Relaxed point defects in AcNbO4 (I41/a)

Each is one defect in a periodic cell, named by the atoms that it adds and removes. Nearby atoms may have rearranged, and its site needn't be the most stable one. Unless it was free, the lattice is the bulk crystal's, which may come from another functional.

Zr in place of one Nb atom (Ac10Nb9O40Zr, charge +1), loosely relaxed in r2SCAN:
60
Lattice="-8.2777 -2.7592 6.0297 -8.2777 -2.7592 -6.0297 2.7592 -8.2777 6.0297" pbc="T T T"
O -7.757 -2.858 -3.947
O -4.934 -2.769 -2.527
O -6.436 -5.805 -2.367
Ac -8.276 -4.179 -1.508
Nb -5.462 -6.993 -1.282
O -9.677 -6.058 -0.527
O -4.137 -5.898 -0.507
O -6.664 -8.102 -0.143
O -4.05 -8.468 0.296
O -12.393 -4.996 0.431
O -9.586 -8.88 0.498
O -6.826 -5.082 0.455
O -9.606 -3.31 0.534
O -4.18 -3.255 0.495
O -6.086 -11.037 1.037
Nb -11.031 -9.651 1.437
Ac -2.652 -6.773 1.433
Nb -11.085 -4.071 1.424
Ac -13.744 -6.936 1.457
Nb -5.514 -4.158 1.471
Ac -2.785 -1.39 1.545
Zr -5.397 -9.142 1.555
Ac -8.382 -6.858 1.565
O -11.848 -8.284 2.429
O -10.233 -11.007 2.464
O -4.656 -5.467 2.527
O -10.339 -5.415 2.482
O -6.368 -2.809 2.453
O -0.893 -2.839 2.576
O -6.614 -8.147 2.704
O -3.906 -8.545 3.181
O -7.452 -11.005 3.549
O -12.963 -10.932 3.529
O -9.243 -8.306 3.546
O -1.9 -5.521 3.53
O -7.542 -5.435 3.527
O -3.611 -2.803 3.474
Ac -11.008 -12.366 4.495
Nb -8.235 -9.587 4.504
Nb -2.873 -9.607 4.453
Ac -0.024 -6.903 4.484
Ac -11.07 -6.797 4.497
Ac -5.586 -6.818 4.518
Nb -2.75 -4.13 4.491
Nb -8.228 -4.07 4.611
O -1.481 -8.792 5.419
O -6.695 -3.346 5.438
O -4.169 -10.485 5.472
O -9.686 -4.852 5.534
O -9.472 -10.505 5.603
O -6.93 -8.747 5.576
O -4.013 -5.011 5.563
O -4.062 -7.762 6.4
O -9.61 -7.621 6.484
O -6.954 -5.994 6.551
Ac -5.496 -9.621 7.541
Nb -8.27 -6.885 7.568
O -7.514 -8.327 8.519
O -9.184 -11.083 8.571
O -6.277 -10.935 9.694

Zr in place of one Nb atom (Ac10Nb9O40Zr, charge +3), loosely relaxed in r2SCAN:
60
Lattice="-8.2777 -2.7592 6.0297 -8.2777 -2.7592 -6.0297 2.7592 -8.2777 6.0297" pbc="T T T"
O -4.879 -2.835 -2.493
O -6.307 -5.731 -2.403
Nb -5.357 -7.023 -1.433
Ac -8.254 -4.3 -1.447
O -9.606 -6.136 -0.477
O -4.137 -5.945 -0.504
O -6.641 -8.091 -0.339
O -15.421 -5.753 -0.124
O -12.362 -5.078 0.442
O -9.697 -3.328 0.441
O -4.255 -3.269 0.426
O -9.692 -8.818 0.488
O -6.912 -5.081 0.533
Zr -5.563 -9.581 0.751
Ac -2.731 -6.865 1.427
Nb -11.074 -4.141 1.447
Nb -10.982 -9.737 1.503
Ac -13.691 -7.021 1.53
Nb -5.536 -4.178 1.481
Ac -2.738 -1.455 1.469
Ac -8.369 -6.855 1.574
O -6.226 -8.407 2.441
O -11.794 -8.335 2.467
O -10.278 -5.511 2.462
O -4.709 -5.53 2.494
O -6.312 -2.811 2.509
O -0.72 -2.77 2.478
O -10.015 -10.98 2.56
O -5.497 -9.444 3.043
O -12.799 -10.931 3.371
O -7.17 -10.884 3.406
O -3.737 -8.563 3.364
O -8.994 -8.308 3.548
O -2.012 -5.535 3.528
O -3.47 -2.828 3.521
O -7.435 -5.328 3.678
Ac -10.916 -12.445 4.448
Nb -8.197 -9.683 4.541
Ac -11.028 -6.912 4.513
Ac -0.099 -6.947 4.452
Nb -2.791 -9.752 4.615
Ac -5.522 -6.833 4.578
Nb -2.75 -4.182 4.577
Nb -8.352 -4.046 4.703
O -9.489 -10.585 5.548
O -4.185 -10.588 5.528
O -1.454 -8.842 5.538
O -9.638 -5.112 5.539
O -4.173 -4.985 5.542
O -6.933 -8.768 5.572
O -12.34 -11.286 6.116
O 1.305 -8.029 6.21
O -4.01 -7.819 6.443
O -9.614 -7.751 6.52
O -6.872 -6.015 6.518
Nb -8.231 -6.919 7.496
Ac -5.518 -9.688 7.554
O -9.231 -11.159 8.549
O -7.451 -8.27 8.541
O -6.374 -11.12 9.529

Zr in place of one Nb atom (Ac10Nb9O40Zr, charge +2, atomic moments summing to 0.9 μB), loosely relaxed in r2SCAN:
60
Lattice="-8.2777 -2.7592 6.0297 -8.2777 -2.7592 -6.0297 2.7592 -8.2777 6.0297" pbc="T T T"
O -7.654 -2.835 -3.805
O -4.93 -2.787 -2.534
O -6.438 -5.812 -2.394
Ac -8.286 -4.215 -1.456
Nb -5.455 -6.987 -1.293
O -9.706 -6.066 -0.505
O -4.133 -5.893 -0.534
O -6.626 -8.158 -0.139
O -4.02 -8.422 0.307
O -12.395 -5.011 0.445
O -9.596 -8.902 0.505
O -6.823 -5.128 0.454
O -9.634 -3.297 0.509
O -4.24 -3.272 0.504
O -5.943 -11.16 1.322
Ac -2.601 -6.732 1.418
Nb -11.087 -4.073 1.429
Nb -11.018 -9.665 1.474
Ac -13.713 -6.976 1.464
Nb -5.544 -4.194 1.505
Ac -2.846 -1.461 1.539
Zr -5.344 -9.076 1.56
Ac -8.394 -6.882 1.554
O -11.836 -8.268 2.44
O -10.215 -11.035 2.485
O -4.637 -5.498 2.52
O -10.285 -5.38 2.509
O -6.426 -2.871 2.518
O -0.884 -2.809 2.579
O -6.603 -8.171 2.69
O -3.894 -8.513 3.167
O -7.414 -11.002 3.455
O -12.945 -10.917 3.517
O -9.25 -8.315 3.526
O -1.912 -5.516 3.547
O -7.483 -5.448 3.48
O -3.647 -2.824 3.466
Nb -2.863 -9.61 4.43
Ac -11.011 -12.365 4.511
Nb -8.22 -9.596 4.451
Ac -0.044 -6.904 4.464
Ac -11.073 -6.786 4.496
Ac -5.567 -6.839 4.525
Nb -2.77 -4.135 4.497
Nb -8.254 -4.044 4.461
O -4.178 -10.466 5.438
O -1.478 -8.822 5.429
O -6.948 -8.747 5.545
O -4.061 -5 5.549
O -9.676 -4.714 5.493
O -6.917 -3.226 5.521
O -9.448 -10.509 5.56
O -4.042 -7.749 6.418
O -9.61 -7.542 6.478
O -6.93 -5.987 6.548
Ac -5.509 -9.606 7.517
Nb -8.252 -6.854 7.575
O -7.537 -8.332 8.501
O -9.226 -11.109 8.571
O -6.343 -10.915 9.577

Zr in place of one Nb atom (Ac28Nb27O112Zr, charge -1), relaxed in r2SCAN:
168
Lattice="0 -5.5185 -12.0593 -2.7592 13.7961 -6.0297 13.7961 -2.7592 6.0297" pbc="T T T"
Ac -0.024 6.912 -16.558
O -1.84 8.254 -15.507
O 0.852 2.789 -14.583
O -0.845 5.451 -14.579
O 0.89 8.309 -14.578
Nb 0.007 4.125 -13.557
Ac 2.766 6.896 -13.564
Nb 0.021 -1.393 -13.539
O 1.351 -0.487 -12.557
O 4.175 3.297 -12.553
O 6.84 4.983 -12.552
O -1.338 3.279 -12.542
O 1.345 4.987 -12.547
O -1.329 8.809 -12.53
O 1.4 -3.218 -11.624
O 4.19 0.534 -11.577
O 1.344 2.244 -11.575
O 6.856 2.22 -11.576
O -1.332 6.047 -11.57
O 9.639 5.975 -11.626
O 4.175 6.053 -11.565
O 1.344 7.741 -11.561
Ac 2.746 -1.4 -10.576
Nb 0.005 1.389 -10.558
Nb 5.522 1.377 -10.55
Ac 2.761 4.143 -10.552
Ac 8.294 4.158 -10.574
Zr -0.001 -4.139 -10.549
Nb -0.003 6.903 -10.547
Nb 5.509 6.908 -10.544
O 6.379 -5.484 -9.533
O 4.672 -2.805 -9.54
O 6.371 0.032 -9.536
O 11.885 0.023 -9.533
O 0.857 0.059 -9.536
O -0.843 2.729 -9.537
O 4.672 2.722 -9.537
O 10.18 2.696 -9.531
O 0.85 5.564 -9.529
O 6.364 5.565 -9.538
O -0.852 8.243 -9.529
O 4.645 8.246 -9.533
O 9.126 -5.479 -8.551
O 1.895 -2.81 -8.575
O 7.431 -2.803 -8.555
O 3.61 0.039 -8.555
O 9.129 0.028 -8.554
O 1.914 2.726 -8.558
O 7.429 2.715 -8.555
O 3.608 5.562 -8.556
O 9.137 5.568 -8.573
O 1.902 8.245 -8.552
O 7.378 8.249 -8.553
O -1.926 11.099 -8.534
Nb 2.743 -4.157 -7.566
Ac -0.019 -1.393 -7.568
Ac 11.054 4.154 -7.566
Nb 8.289 6.921 -7.571
Ac 11.055 -6.916 -7.508
Nb 8.277 -4.143 -7.533
Ac 5.51 -1.387 -7.542
Ac 11.045 -1.395 -7.534
Nb 2.761 1.379 -7.542
Nb 8.281 1.375 -7.542
Ac 0.003 4.14 -7.54
Ac 5.53 4.144 -7.543
Nb 2.757 6.903 -7.542
Ac -0.012 9.67 -7.532
Ac 5.504 9.669 -7.54
O 6.929 -4.984 -6.515
O 12.465 -4.998 -6.504
O 4.072 -3.296 -6.541
O 9.615 -3.289 -6.52
O 1.423 0.537 -6.522
O 6.938 0.528 -6.525
O 4.102 2.23 -6.524
O 9.614 2.224 -6.519
O 1.421 6.053 -6.52
O 6.963 6.059 -6.543
O -1.415 7.742 -6.517
O 4.094 7.751 -6.521
O 9.601 7.751 -6.505
O 1.412 11.568 -6.522
O 9.598 -6.04 -5.539
O 1.402 -2.215 -5.537
O 6.931 -2.228 -5.543
O 12.462 -2.228 -5.536
O 4.097 -0.535 -5.544
O 9.622 -0.534 -5.542
O 1.424 3.293 -5.545
O 6.94 3.292 -5.547
O 4.108 4.988 -5.548
O 9.631 4.985 -5.538
O 1.412 8.808 -5.538
O 6.924 8.824 -5.539
O -1.425 10.499 -5.531
O 4.091 10.514 -5.541
Ac 11.057 -4.152 -4.5
Ac 5.499 -4.128 -4.53
Nb 2.748 -1.372 -4.526
Nb 8.275 -1.379 -4.529
Ac 0.002 1.376 -4.524
Ac 5.515 1.376 -4.528
Ac 11.038 1.382 -4.527
Nb 2.767 4.14 -4.529
Nb 8.285 4.138 -4.532
Ac 0 6.888 -4.513
Ac 5.53 6.899 -4.539
Ac 11.037 6.91 -4.519
Nb 2.755 9.659 -4.523
Nb 8.276 9.658 -4.525
O 3.589 -2.717 -3.508
O 9.118 -2.71 -3.5
O 1.914 -0.027 -3.508
O 7.432 -0.036 -3.511
O 3.615 2.807 -3.505
O 9.131 2.801 -3.507
O 1.928 5.487 -3.515
O 7.434 5.477 -3.515
O 3.613 8.319 -3.513
O 9.114 8.309 -3.512
O 1.91 10.99 -3.497
O 12.869 -5.5 -3.446
O 6.352 -2.712 -2.531
O 11.883 -2.694 -2.525
O 4.673 -0.036 -2.526
O 10.192 -0.029 -2.525
O 0.852 2.813 -2.544
O 6.377 2.796 -2.537
O 11.888 2.802 -2.527
O -0.837 5.454 -2.508
O 4.682 5.485 -2.535
O 10.193 5.479 -2.525
O 6.364 8.308 -2.53
O 4.667 10.995 -2.534
Nb 5.511 -1.374 -1.503
Nb 11.034 -1.367 -1.501
Ac 2.741 1.397 -1.48
Ac 8.278 1.377 -1.51
Nb 5.53 4.139 -1.522
Nb 11.04 4.139 -1.506
Ac 2.77 6.903 -1.511
Ac 8.276 6.889 -1.51
Nb 5.515 9.653 -1.519
Nb 11.014 9.67 -1.477
O 9.692 -2.221 -0.491
O 1.33 -0.521 -0.474
O 6.864 -0.534 -0.492
O 12.377 -0.52 -0.484
O 4.201 3.294 -0.498
O 9.7 3.285 -0.494
O 6.869 4.976 -0.496
O 9.686 8.762 -0.493
O 12.367 -3.284 0.481
O 4.196 0.521 0.487
O 9.701 0.529 0.489
O 6.867 2.22 0.49
O 12.383 2.224 0.494
O 9.699 6.029 0.488
Ac 8.285 -1.379 1.511
Nb 5.526 1.372 1.509
Nb 11.043 1.371 1.51
Ac 8.282 4.128 1.509
Nb 11.033 6.883 1.51
O 10.187 -2.806 2.53
O 11.882 0.027 2.524
O 10.196 2.712 2.527
O 12.944 -2.814 3.486

Zr in place of one Nb atom (Ac28Nb27O112Zr, atomic moments summing to 0.9 μB), relaxed in r2SCAN:
168
Lattice="0 -5.5185 -12.0593 -2.7592 13.7961 -6.0297 13.7961 -2.7592 6.0297" pbc="T T T"
Ac 0.001 6.884 -16.564
O -1.811 8.291 -15.499
O 0.851 2.783 -14.581
O -0.841 5.452 -14.58
O 0.874 8.3 -14.58
Nb 0.008 4.123 -13.557
Ac 2.765 6.885 -13.56
Nb 0.023 -1.408 -13.516
O 4.176 3.293 -12.551
O 1.359 -0.497 -12.548
O -1.336 3.278 -12.54
O 1.346 4.978 -12.543
O 6.842 4.978 -12.549
O -1.332 8.81 -12.538
O 1.359 -3.177 -11.647
O 4.191 0.536 -11.576
O 1.344 2.228 -11.569
O 6.858 2.214 -11.576
O 9.671 5.946 -11.64
O -1.332 6.045 -11.565
O 4.179 6.049 -11.563
O 1.343 7.735 -11.561
Zr 0.003 -4.135 -10.556
Ac 2.768 -1.377 -10.567
Nb 0.002 1.38 -10.554
Ac 8.27 4.133 -10.564
Nb 5.519 -4.142 -10.549
Nb 5.524 1.376 -10.548
Ac 2.761 4.136 -10.549
Nb 0 6.896 -10.543
Nb 5.514 6.901 -10.544
O 6.364 -5.484 -9.532
O 4.666 -2.807 -9.53
O 0.849 0.041 -9.535
O 6.368 0.031 -9.532
O 11.887 0.026 -9.533
O -0.843 2.719 -9.533
O 4.677 2.721 -9.533
O 10.191 2.712 -9.535
O 0.85 5.557 -9.525
O 6.369 5.564 -9.528
O -0.849 8.241 -9.53
O 4.658 8.244 -9.535
O 9.116 -5.481 -8.555
O 1.863 -2.83 -8.605
O 7.429 -2.801 -8.557
O 9.131 0.035 -8.554
O 1.913 2.717 -8.554
O 3.608 5.56 -8.554
O 9.168 5.582 -8.6
O 1.908 8.241 -8.553
O 7.395 8.251 -8.553
O 3.607 0.036 -8.546
O 7.433 2.715 -8.547
O -1.921 11.113 -8.521
Nb 2.737 -4.158 -7.573
Nb 8.298 6.917 -7.574
Ac 11.032 -6.917 -7.522
Nb 8.273 -4.142 -7.537
Ac -0.018 -1.374 -7.548
Ac 5.515 -1.385 -7.536
Ac 11.045 -1.389 -7.532
Nb 2.761 1.38 -7.531
Nb 8.282 1.373 -7.533
Ac 0 4.136 -7.534
Ac 5.524 4.141 -7.539
Ac 11.058 4.137 -7.548
Nb 2.757 6.899 -7.539
Ac -0.009 9.656 -7.533
Ac 5.502 9.668 -7.537
O 4.062 -3.298 -6.551
O 6.974 6.055 -6.551
O 6.933 -4.987 -6.515
O 12.485 -5.042 -6.461
O 9.618 -3.294 -6.526
O 1.422 0.539 -6.511
O 6.94 0.526 -6.517
O 4.103 2.23 -6.518
O 9.618 2.221 -6.515
O 1.42 6.05 -6.516
O -1.416 7.739 -6.512
O 4.096 7.747 -6.521
O 9.608 7.749 -6.511
O 1.408 11.57 -6.53
O 9.613 -6.051 -5.533
O 1.406 -2.217 -5.536
O 6.93 -2.231 -5.541
O 12.464 -2.238 -5.541
O 4.097 -0.535 -5.538
O 9.62 -0.538 -5.539
O 1.424 3.294 -5.539
O 6.944 3.294 -5.545
O 4.11 4.989 -5.547
O 9.633 4.987 -5.543
O 1.411 8.805 -5.536
O 6.927 8.819 -5.542
O -1.426 10.505 -5.54
O 4.089 10.508 -5.544
Ac 5.499 -4.135 -4.529
Ac 11.03 -4.128 -4.504
Nb 2.748 -1.371 -4.521
Nb 8.271 -1.377 -4.525
Ac -0.001 1.382 -4.519
Ac 5.52 1.381 -4.525
Ac 11.041 1.378 -4.522
Nb 2.77 4.142 -4.528
Nb 8.29 4.137 -4.532
Ac 0.001 6.882 -4.511
Ac 5.532 6.896 -4.536
Ac 11.04 6.908 -4.515
Nb 2.758 9.649 -4.523
Nb 8.272 9.658 -4.524
O 3.588 -2.72 -3.509
O 9.111 -2.708 -3.496
O 1.91 -0.029 -3.497
O 7.43 -0.035 -3.506
O 3.614 2.805 -3.505
O 9.133 2.801 -3.506
O 1.928 5.484 -3.512
O 7.44 5.477 -3.516
O 3.616 8.311 -3.512
O 9.116 8.312 -3.512
O 1.918 10.983 -3.496
O 12.842 -5.536 -3.434
O 6.351 -2.717 -2.533
O 11.878 -2.699 -2.522
O 4.672 -0.037 -2.529
O 10.19 -0.03 -2.521
O 0.853 2.81 -2.53
O 6.376 2.796 -2.533
O 11.888 2.799 -2.522
O -0.835 5.433 -2.484
O 4.686 5.483 -2.535
O 10.197 5.482 -2.523
O 6.366 8.307 -2.531
O 4.669 10.994 -2.53
Nb 5.512 -1.377 -1.51
Nb 11.031 -1.37 -1.498
Ac 2.759 1.399 -1.493
Ac 8.279 1.38 -1.507
Nb 5.531 4.14 -1.518
Nb 11.04 4.139 -1.505
Ac 2.774 6.902 -1.513
Ac 8.277 6.888 -1.513
Nb 5.516 9.65 -1.517
Nb 11.017 9.681 -1.47
O 9.688 -2.222 -0.488
O 6.853 -0.531 -0.491
O 12.375 -0.525 -0.48
O 4.199 3.296 -0.494
O 9.7 3.289 -0.49
O 6.872 4.978 -0.495
O 9.682 8.782 -0.489
O 1.308 -0.484 -0.438
O 12.369 -3.285 0.491
O 4.176 0.531 0.495
O 9.695 0.529 0.493
O 6.861 2.222 0.493
O 12.382 2.219 0.503
O 9.701 6.044 0.49
Ac 8.274 -1.382 1.507
Nb 11.038 1.368 1.515
Ac 8.284 4.133 1.509
Nb 11.04 6.888 1.512
O 10.182 -2.803 2.529
O 11.878 0.026 2.535
O 10.197 2.714 2.53
O 12.943 -2.807 3.498
